Relaxed structures: Pd5In3 with Cu on 4 of 20 Pd sites and Ga on 6 of 12 In sites

The cell and atoms relaxed within their starting symmetry. The learned potential PET-MAD chose the sites of any additives.

The crystal (Cu2Ga3In3Pd8), relaxed in r2SCAN:
{"group": "Pm", "cell": {"a": 5.462, "b": 4.158, "c": 10.796, "beta": 91.36}, "sites": [["Cu", "1a", 0.0778, 0, 0.7456], ["Cu", "1a", 0.4287, 0, 0.2428], ["Ga", "1a", 0.0148, 0, 0.5021], ["Ga", "1a", 0.4675, 0, 0.0007], ["Ga", "1b", 0.8233, 0.5, 0.8552], ["In", "1b", 0.1569, 0.5, 0.1406], ["In", "1b", 0.3557, 0.5, 0.6436], ["In", "1b", 0.6766, 0.5, 0.3534], ["Pd", "1a", 0.527, 0, 0.4963], ["Pd", "1a", 0.5911, 0, 0.7742], ["Pd", "1a", 0.9306, 0, 0.2605], ["Pd", "1a", 0.96, 0, 0.9838], ["Pd", "1b", 0.1885, 0.5, 0.3997], ["Pd", "1b", 0.2908, 0.5, 0.8918], ["Pd", "1b", 0.6599, 0.5, 0.0955], ["Pd", "1b", 0.8506, 0.5, 0.6141]]}
